Relaxed point defects in BiAsTe3 (P21/m)

Each is one defect in a periodic cell, named by the atoms that it adds and removes. Nearby atoms may have rearranged, and its site needn't be the most stable one. Unless it was free, the lattice is the bulk crystal's, which may come from another functional.

One Bi vacancy (As12Bi11Te36), relaxed in r2SCAN+rVV10:
59
Lattice="-5.1374 0 -11.0268 0 -12.5316 0 -4.0589 0 21.8964" pbc="T T T"
Bi -4.633 -7.495 -9.452
Te -5.582 -5.361 -7.335
Te -5.419 -1.02 -7.318
Te -5.653 -9.418 -7.107
As -4.319 -11.361 -5.713
As -4.302 -7.085 -5.61
As -4.191 -2.74 -5.623
Te -3.269 -9.351 -3.907
Te -3.195 -0.915 -3.878
Te -3.211 -5.096 -3.845
Bi -0.892 -9.368 -1.818
Te -5.213 -9.303 -0.38
Te -5.216 -5.084 -0.383
Te -5.164 -0.886 -0.345
Te -2.097 -7.361 0.16
Te -1.86 -3.139 0.348
Te -1.164 -11.418 0.625
Bi -6.462 -11.396 1.532
Bi -6.399 -7.234 1.54
Bi -6.385 -3.037 1.554
Te -7.559 -5.081 3.624
Te -7.585 -9.265 3.655
Te -7.572 -0.908 3.653
Te -3.94 -11.535 3.761
Te -3.976 -7.42 3.834
Te -3.93 -3.214 3.775
As -6.156 -11.764 5.349
As -6.171 -3.444 5.339
As -6.2 -7.655 5.415
As -2.917 -9.67 5.509
As -2.956 -5.517 5.509
As -2.899 -1.309 5.481
Te -5.159 -1.116 7.043
Te -5.293 -9.509 7.142
Te -5.212 -5.298 7.073
Te -1.607 -11.402 7.195
Te -1.626 -7.2 7.213
Te -1.594 -3.012 7.191
Bi -2.773 -9.34 9.364
Bi -2.775 -5.132 9.375
Bi -2.722 -0.975 9.357
Te -7.068 -1.369 10.376
Te -7.301 -5.506 10.635
Te -7.892 -10.253 11.059
Te -4.016 -11.383 11.21
Te -3.957 -7.214 11.257
Te -3.947 -3.008 11.263
Bi -8.309 -3.179 12.381
Te -6.086 -11.355 14.699
Te -6.133 -7.239 14.688
Te -5.99 -2.991 14.754
As -5.192 -9.159 16.328
As -5.092 -4.876 16.496
As -5.044 -0.628 16.463
Te -3.615 -11.556 18.142
Te -3.648 -3.213 18.136
Te -3.711 -7.361 18.174
Bi -4.831 -5.239 20.221
Bi -4.625 -1.036 20.383

Sb in place of one Te atom (As10Bi10SbTe29, charge -1), relaxed in r2SCAN+rVV10:
50
Lattice="-7.1669 8.3544 -0.0785 -2.0295 0 10.9482 7.1669 12.5316 0.0785" pbc="T T T"
Te -1.929 9.417 0.223
Te -1.931 5.253 0.309
Te -1.93 13.588 0.272
Te 5.22 13.574 0.433
Te 5.225 9.402 0.454
Bi -6.372 9.397 1.484
Bi 0.777 5.243 1.593
Bi 0.734 9.41 1.591
Bi 0.755 13.553 1.612
Bi 0.769 17.765 1.609
Te -0.373 3.115 3.77
Te -3.952 5.254 3.817
Te -0.393 7.307 3.759
Sb -3.956 9.377 3.753
Te -0.405 11.463 3.759
Te -3.951 13.55 3.817
Te -0.393 15.656 3.78
Te -0.395 19.853 3.776
Te 3.189 9.388 3.864
Te 3.186 13.61 3.879
As -6.241 9.38 5.245
As -3.01 7.395 5.382
As 0.945 9.371 5.417
As -3.005 11.325 5.378
As 0.942 13.648 5.439
As 0.958 5.157 5.472
As 0.926 17.81 5.452
As -2.919 3.152 5.587
As 4.177 11.493 5.61
As -2.921 15.615 5.561
Te -5.233 7.319 7.045
Te -5.224 11.434 7.037
Te 1.918 11.462 7.141
Te 1.941 15.679 7.145
Te -1.693 1.019 7.224
Te 1.952 7.279 7.156
Te -1.624 9.398 7.17
Te -1.636 17.801 7.171
Te -1.577 5.101 7.259
Te -1.558 13.707 7.262
Bi -2.775 11.511 9.247
Bi -2.784 7.292 9.274
Bi -2.778 3.122 9.352
Bi 4.29 11.485 9.449
Bi -2.74 15.672 9.35
Te -7.286 7.292 10.528
Te -0.088 7.305 10.617
Te -7.237 11.465 10.571
Te -0.094 11.485 10.623
Te -0.062 15.665 10.691

Sb in place of one Te atom (As10Bi10SbTe29, charge +1), loosely relaxed in r2SCAN+rVV10:
50
Lattice="-7.1669 8.3544 -0.0785 -2.0295 0 10.9482 7.1669 12.5316 0.0785" pbc="T T T"
Te -1.95 9.316 0.149
Te -1.88 5.168 0.249
Te -2.019 13.598 0.254
Te 5.182 9.43 0.447
Te 5.371 13.552 0.614
Bi 0.852 5.181 1.462
Bi -6.223 9.288 1.541
Bi 0.753 9.338 1.47
Bi 0.652 13.537 1.726
Bi 0.748 17.697 1.685
Sb -3.324 9.734 3.561
Te -0.784 11.096 3.625
Te -3.94 5.403 3.732
Te -0.447 3.215 3.77
Te -0.32 7.195 3.799
Te 3.128 9.297 3.838
Te 3.138 13.579 3.804
Te -0.443 15.606 3.794
Te -0.439 19.832 3.756
Te -3.966 13.567 3.913
As -2.824 7.683 5.343
As 0.833 5.162 5.42
As 1.007 18.103 5.395
As -2.947 3.349 5.478
As 0.926 9.209 5.458
As -6.652 9.588 5.524
As 4.073 11.329 5.5
As 1.06 13.844 5.503
As -3.181 11.495 5.583
As -2.924 15.551 5.683
Te -5.184 7.503 6.949
Te -1.704 1.03 7.003
Te 1.917 11.448 7.149
Te -1.607 5.032 7.211
Te 1.941 7.274 7.231
Te -1.581 9.389 7.21
Te -5.379 11.453 7.16
Te 1.983 15.709 7.163
Te -1.612 17.823 7.209
Te -1.537 13.766 7.354
Bi -2.789 7.27 9.194
Bi -2.815 11.556 9.339
Bi -2.709 3.063 9.419
Bi -2.718 15.687 9.407
Bi 4.28 11.389 9.481
Te -0.081 7.218 10.509
Te -7.268 7.205 10.554
Te -7.146 11.39 10.559
Te -0.126 11.473 10.646
Te -0.064 15.541 10.861

Sb in place of one Te atom (As10Bi10SbTe29, atomic moments summing to 0.6 μB), loosely relaxed in r2SCAN+rVV10:
50
Lattice="-7.1669 8.3544 -0.0785 -2.0295 0 10.9482 7.1669 12.5316 0.0785" pbc="T T T"
Te -1.964 5.259 0.305
Te 5.233 9.391 0.349
Te -1.914 13.583 0.263
Te -1.919 9.432 0.363
Te 5.218 13.595 0.378
Bi -6.422 9.394 1.533
Bi 0.79 5.257 1.614
Bi 0.78 9.402 1.633
Bi 0.777 13.588 1.586
Bi 0.774 17.759 1.608
Te -3.989 13.653 3.718
Te -0.394 3.137 3.763
Te -3.977 5.226 3.768
Te -0.449 7.332 3.787
Te -3.969 9.358 3.805
Te -0.391 11.493 3.779
Te -0.391 15.63 3.759
Te -0.417 19.842 3.761
Te 3.27 9.426 3.86
Te 3.198 13.588 3.897
As 0.983 5.219 5.396
As -6.254 9.418 5.351
As 0.909 13.569 5.444
As -2.999 15.694 5.41
As 0.934 17.76 5.435
As -2.948 3.113 5.547
As 0.794 9.387 5.497
As -2.959 7.333 5.568
As -2.893 11.342 5.582
As 4.179 11.423 5.565
Te -5.266 7.305 7.074
Te 1.932 7.3 7.121
Sb -1.604 9.373 7.083
Te -5.199 11.462 7.054
Te 1.932 15.665 7.148
Te -1.631 1.103 7.198
Te -1.633 5.252 7.196
Te 1.929 11.464 7.167
Te -1.631 13.532 7.189
Te -1.618 17.764 7.17
Bi -2.728 11.448 9.334
Bi -2.782 15.656 9.291
Bi -2.788 3.157 9.358
Bi -2.832 7.319 9.377
Bi 4.37 11.488 9.403
Te -7.262 7.307 10.572
Te -0.109 7.316 10.611
Te -7.257 11.484 10.604
Te -0.096 15.664 10.638
Te -0.064 11.46 10.656

One Te vacancy (As12Bi12Te35), relaxed in r2SCAN+rVV10:
59
Lattice="-5.1374 0 -11.0268 0 -12.5316 0 -4.0589 0 21.8964" pbc="T T T"
Bi -4.435 -7.426 -9.454
Te -5.32 -9.571 -7.268
Te -5.55 -5.309 -7.328
Te -5.469 -1.149 -7.347
As -4.21 -6.976 -5.655
As -4.207 -2.894 -5.73
As -3.919 -11.29 -5.368
Te -3.204 -5.128 -3.896
Te -3.21 -9.259 -3.81
Te -3.279 -1.082 -3.812
Bi -0.76 -9.5 -1.591
Bi -0.753 -5.293 -1.611
Te -5.252 -9.3 -0.429
Te -5.216 -5.084 -0.43
Te -5.207 -0.897 -0.391
Te -1.97 -7.451 0.312
Te -1.913 -3.257 0.282
Te -1.7 -11.632 0.484
Bi -6.451 -11.417 1.525
Bi -6.39 -7.222 1.466
Bi -6.398 -3.018 1.532
Te -7.594 -9.257 3.601
Te -7.584 -5.094 3.618
Te -7.627 -0.924 3.61
Te -3.965 -11.59 3.75
Te -3.949 -7.382 3.752
Te -3.96 -3.23 3.785
As -6.19 -11.851 5.244
As -6.189 -7.624 5.265
As -6.203 -3.471 5.321
As -2.975 -9.713 5.507
As -2.995 -5.551 5.534
As -2.976 -1.366 5.524
Te -5.207 -9.477 7.003
Te -5.212 -1.141 7.038
Te -5.238 -5.326 7.051
Te -1.675 -11.348 7.227
Te -1.633 -7.21 7.205
Te -1.628 -3.007 7.221
Bi -2.828 -9.33 9.363
Bi -2.781 -5.136 9.374
Bi -2.782 -0.946 9.362
Te -7.225 -1.177 10.424
Te -7.232 -9.47 10.483
Te -7.252 -5.379 10.51
Te -4.02 -11.378 11.283
Te -3.97 -7.172 11.285
Te -3.958 -3.009 11.266
Bi -8.373 -3.209 12.382
Bi -8.215 -11.525 12.49
Te -6 -7.141 14.739
Te -6.002 -3.009 14.73
As -5.628 -0.038 16.389
As -5.075 -8.984 16.466
As -5.037 -4.846 16.457
Te -3.818 -11.622 18.057
Te -3.642 -7.492 18.106
Te -3.623 -3.289 18.205
Bi -4.782 -1.147 20.252

Pb in place of one Bi atom (As10Bi9PbTe30, charge -1), relaxed in r2SCAN+rVV10:
50
Lattice="-7.1669 8.3544 -0.0785 -2.0295 0 10.9482 7.1669 12.5316 0.0785" pbc="T T T"
Te -1.928 5.217 0.32
Te -1.969 9.403 0.294
Te -1.945 13.6 0.314
Te 5.188 13.592 0.346
Te 5.228 9.428 0.409
Pb -6.306 9.399 1.463
Bi 0.811 5.189 1.575
Bi 0.73 9.4 1.617
Bi 0.765 13.57 1.628
Bi 0.793 17.782 1.566
Te -0.389 3.138 3.801
Te -3.966 5.253 3.815
Te -0.396 7.278 3.773
Te -3.951 9.417 3.833
Te -0.411 11.468 3.77
Te -3.968 13.564 3.798
Te -0.4 15.686 3.77
Te -0.395 19.839 3.798
Te 3.188 9.403 3.876
Te 3.199 13.599 3.883
As -6.247 9.391 5.335
As 0.901 5.2 5.404
As 0.929 9.409 5.445
As 0.888 17.774 5.415
As -2.95 3.147 5.522
As -2.948 7.293 5.528
As -2.972 11.448 5.511
As 0.937 13.612 5.458
As -2.965 15.664 5.527
As 4.221 11.473 5.597
Te -5.222 7.292 7.082
Te -5.228 11.469 7.076
Te 1.924 11.483 7.14
Te 1.927 15.653 7.143
Te -1.635 1.041 7.168
Te -1.632 5.23 7.159
Te 1.937 7.311 7.159
Te -1.624 9.408 7.198
Te -1.627 13.613 7.203
Te -1.646 17.754 7.153
Bi -2.806 7.293 9.34
Bi -2.811 11.493 9.33
Bi -2.813 15.674 9.342
Bi -2.811 3.097 9.369
Bi 4.358 11.522 9.45
Te -7.239 7.235 10.464
Te -7.24 11.543 10.468
Te -0.092 7.326 10.657
Te -0.107 11.465 10.659
Te -0.106 15.636 10.658

Pb in place of one Bi atom (As20Bi19PbTe60, charge +1), relaxed in r2SCAN+rVV10:
100
Lattice="9.1963 4.1772 -10.8697 -14.3337 8.3544 -0.1571 -2.0295 12.5316 10.9482" pbc="T T T"
Te 0.062 9.379 -10.623
Te 7.243 5.189 -10.518
Pb -4.313 13.611 -9.424
Bi 2.779 9.418 -9.348
Te -5.518 11.505 -7.252
Te 1.694 7.308 -7.161
Te 1.668 11.501 -7.16
Te -5.495 15.673 -7.249
Te -1.945 9.442 -7.118
Te -1.919 13.6 -7.12
Te 5.218 5.207 -7.026
Te 5.22 9.384 -7.043
As -4.22 9.44 -5.58
As -4.215 13.576 -5.605
As 2.94 5.221 -5.494
As 2.973 9.415 -5.499
As -8.113 11.5 -5.487
As -0.944 7.314 -5.414
As -0.918 11.522 -5.406
As -0.927 15.672 -5.412
As 6.206 7.303 -5.34
As 6.238 11.507 -5.35
Te -3.204 7.334 -3.881
Te -10.384 11.466 -3.945
Te -3.211 11.547 -3.899
Te -3.215 15.627 -3.897
Te 0.331 5.231 -3.765
Te 3.952 7.325 -3.792
Te -6.827 9.379 -3.824
Te 0.326 9.399 -3.753
Te 3.977 11.504 -3.812
Te -6.805 13.571 -3.841
Te -6.823 17.768 -3.839
Te 0.363 13.565 -3.728
Bi -7.915 11.468 -1.66
Bi -7.905 15.667 -1.652
Bi -7.937 7.277 -1.65
Bi -0.764 7.286 -1.575
Bi -0.779 11.455 -1.569
Bi -0.773 15.63 -1.584
Bi -7.911 19.824 -1.646
Bi -0.771 3.08 -1.546
Te -12.366 11.505 -0.499
Te -5.234 7.321 -0.369
Te -5.206 11.492 -0.364
Te -5.201 15.689 -0.354
Te -5.21 19.866 -0.355
Te 1.954 7.314 -0.311
Te 1.929 11.492 -0.319
Te 1.945 15.689 -0.337
Te -9.157 9.406 0.214
Te -9.123 13.577 0.215
Te -9.122 17.745 0.237
Te -1.944 5.214 0.33
Te -1.945 9.383 0.343
Te -1.963 13.562 0.328
Te -1.952 17.739 0.316
Te 5.211 13.571 0.406
Bi -6.452 9.426 1.516
Bi -6.417 13.609 1.514
Bi -6.417 17.787 1.543
Bi -6.41 21.959 1.532
Bi 0.772 5.24 1.579
Bi 0.773 9.41 1.605
Bi 0.752 13.609 1.582
Bi 0.757 17.788 1.586
Te -7.526 11.502 3.703
Te -7.518 15.675 3.696
Te -7.523 19.878 3.691
Te -0.336 7.279 3.765
Te -3.976 9.411 3.813
Te -0.34 11.491 3.765
Te -11.132 13.554 3.761
Te -3.97 13.568 3.817
Te -0.347 15.67 3.779
Te -11.121 17.73 3.755
Te -3.971 17.756 3.824
Te 3.199 13.575 3.903
As -13.423 13.562 5.279
As -6.236 13.572 5.349
As -13.381 17.764 5.3
As -6.23 9.402 5.362
As 0.923 13.566 5.422
As -6.213 17.747 5.384
As -10.116 19.851 5.442
As -2.958 11.497 5.541
As -2.96 15.649 5.514
As -10.151 15.653 5.458
Te -12.409 15.67 6.994
Te -5.238 15.681 7.044
Te -12.407 19.837 6.973
Te -5.219 11.51 7.066
Te -8.843 13.567 7.136
Te -8.855 17.756 7.126
Te -1.692 9.394 7.18
Te -1.687 13.57 7.184
Bi -9.966 15.643 9.286
Bi -2.775 11.479 9.417
Te -14.378 19.835 10.507
Te -7.255 15.687 10.565

Pb in place of one Bi atom (As20Bi19PbTe60, atomic moments summing to 0.6 μB), relaxed in r2SCAN+rVV10:
100
Lattice="9.1963 4.1772 -10.8697 -14.3337 8.3544 -0.1571 -2.0295 12.5316 10.9482" pbc="T T T"
Te 7.224 5.192 -10.574
Te 0.073 9.388 -10.633
Pb -4.316 13.608 -9.462
Bi 2.781 9.416 -9.352
Te 1.682 7.309 -7.173
Te -5.501 11.489 -7.243
Te 1.673 11.491 -7.172
Te -5.489 15.678 -7.239
Te -1.943 9.422 -7.124
Te 5.226 9.387 -7.054
Te -1.922 13.579 -7.116
Te 5.231 5.209 -7.045
As -4.218 9.431 -5.596
As -4.216 13.567 -5.614
As 2.961 5.224 -5.508
As 2.977 9.403 -5.51
As -8.098 11.485 -5.504
As -0.931 7.297 -5.413
As 6.23 7.309 -5.356
As -0.93 11.502 -5.422
As 6.248 11.502 -5.353
As -0.933 15.642 -5.419
Te -10.369 11.483 -3.964
Te -3.192 7.312 -3.885
Te -3.202 11.511 -3.891
Te -3.203 15.639 -3.888
Te 0.354 5.221 -3.778
Te 3.968 7.315 -3.808
Te -6.814 9.387 -3.837
Te 0.349 9.386 -3.753
Te 3.982 11.498 -3.816
Te -6.808 13.569 -3.845
Te -6.812 17.752 -3.842
Te 0.372 13.566 -3.741
Bi -7.924 7.28 -1.663
Bi -7.915 11.463 -1.665
Bi -7.911 15.648 -1.663
Bi -7.914 19.823 -1.661
Bi -0.767 3.076 -1.555
Bi -0.756 7.272 -1.588
Bi -0.763 11.449 -1.584
Bi -0.757 15.636 -1.591
Te -12.36 11.532 -0.53
Te -5.22 7.316 -0.377
Te -5.212 11.489 -0.375
Te -5.207 15.679 -0.374
Te -5.21 19.848 -0.373
Te 1.956 7.321 -0.304
Te 1.942 11.49 -0.31
Te 1.951 15.676 -0.321
Te -9.138 9.394 0.218
Te -9.115 13.57 0.229
Te -9.116 17.747 0.229
Te -1.939 5.2 0.329
Te -1.947 9.376 0.321
Te -1.959 13.566 0.308
Te -1.945 17.743 0.312
Te 5.224 13.57 0.4
Bi -6.436 9.419 1.516
Bi -6.411 13.604 1.518
Bi -6.415 17.779 1.527
Bi -6.387 21.968 1.505
Bi 0.784 5.227 1.567
Bi 0.76 9.416 1.601
Bi 0.745 13.604 1.586
Bi 0.762 17.782 1.586
Te -7.523 11.491 3.694
Te -7.521 15.668 3.686
Te -11.128 17.731 3.747
Te -7.514 19.865 3.683
Te -0.338 7.293 3.769
Te -3.97 9.399 3.81
Te -0.346 11.49 3.766
Te -11.134 13.549 3.755
Te -3.967 13.567 3.816
Te -0.348 15.672 3.769
Te -3.966 17.75 3.817
Te 3.198 13.569 3.895
As -13.415 13.544 5.274
As -13.394 17.739 5.289
As -6.224 9.407 5.357
As -6.227 13.583 5.358
As 0.936 13.573 5.429
As -6.221 17.76 5.364
As -10.125 19.834 5.434
As -2.955 11.491 5.524
As -10.14 15.648 5.453
As -2.96 15.658 5.514
Te -12.393 15.669 6.991
Te -5.227 15.675 7.044
Te -12.393 19.843 6.973
Te -5.217 11.499 7.055
Te -8.832 13.575 7.123
Te -8.838 17.753 7.11
Te -1.679 9.385 7.17
Te -1.677 13.567 7.182
Bi -9.952 15.643 9.278
Bi -2.771 11.48 9.398
Te -14.375 19.812 10.449
Te -7.247 15.682 10.564
